Relaxed point defects in Ti5Si4 (P41212)

Each is one defect in a periodic cell, named by the atoms that it adds and removes. Nearby atoms may have rearranged, and its site needn't be the most stable one. Unless it was free, the lattice is the bulk crystal's, which may come from another functional.

One interstitial Cl atom (ClSi32Ti40), relaxed in r2SCAN with the lattice free:
73
Lattice="-6.6647 -6.6648 0 -6.7362 6.7362 0.0661 0.0247 6.6401 -12.2865" pbc="T T T"
Ti -10.016 5.676 -11.844
Ti -3.631 5.842 -11.603
Si -5.317 3.638 -11.492
Si -5.357 10.334 -11.49
Si -8 1.066 -11.273
Si -8.059 7.637 -11.305
Ti -6.669 5.663 -10.772
Ti -3.399 9.026 -10.666
Ti -6.736 12.35 -10.739
Ti -10.044 9.065 -10.649
Si -8.67 4.319 -10.104
Si -11.387 7.044 -9.933
Si -2.049 4.315 -9.82
Si -4.834 7.094 -9.844
Ti -6.635 2.365 -9.561
Ti -6.747 9.072 -9.558
Ti -11.2 4.531 -9.182
Ti -4.523 4.517 -9.163
Ti -9.018 6.72 -8.778
Ti -2.374 6.711 -8.758
Si -7.006 4.724 -8.398
Si -0.27 4.657 -8.369
Si -4.268 1.98 -8.272
Si -4.346 8.71 -8.2
Ti -9.039 3.412 -7.678
Ti -5.665 -0.007 -7.643
Ti -2.359 3.383 -7.566
Ti -5.72 6.703 -7.534
Si -7.621 1.403 -7.089
Si -7.673 8.109 -7.01
Si -10.352 5.408 -6.915
Si -3.667 5.38 -6.862
Ti -12.355 3.403 -6.456
Ti -5.635 3.377 -6.529
Ti -7.8 -1.131 -6.109
Ti -7.839 5.573 -6.118
Ti -3.305 1.018 -5.771
Ti -9.996 1.074 -5.698
Si -7.993 3.042 -5.365
Si -1.301 3.021 -5.313
Si -5.264 -0.965 -5.218
Si -5.305 5.752 -5.139
Ti -6.67 0.988 -4.694
Ti -9.99 4.35 -4.661
Ti -6.715 7.708 -4.584
Ti -3.296 4.334 -4.549
Si -11.393 2.441 -3.955
Si -4.663 2.363 -4.028
Si -8.716 6.438 -3.858
Si -8.649 -0.298 -3.829
Ti -6.662 4.334 -3.469
Ti -6.653 -2.31 -3.449
Ti -8.856 2.185 -3.064
Ti -2.177 2.173 -3.045
Ti -4.301 -0.039 -2.669
Ti -11.008 0.073 -2.666
Si -6.28 1.874 -2.383
Si -9.058 4.659 -2.407
Si -6.329 -4.679 -2.294
Si -9.054 -1.962 -2.123
Ti -4.308 -3.336 -1.578
Ti -4.347 3.309 -1.561
Ti -7.71 0.039 -1.455
Ti -1.023 -0.028 -1.488
Si -5.642 5.373 -0.954
Si -5.736 -1.351 -0.922
Si -9.735 1.391 -0.735
Si -3.039 1.352 -0.737
Ti -7.531 3.077 -0.624
Ti -7.698 -3.308 -0.383
Ti -5.564 1.17 0.03
Ti -12.257 1.212 0.063
Cl -8.46 5.009 0.063
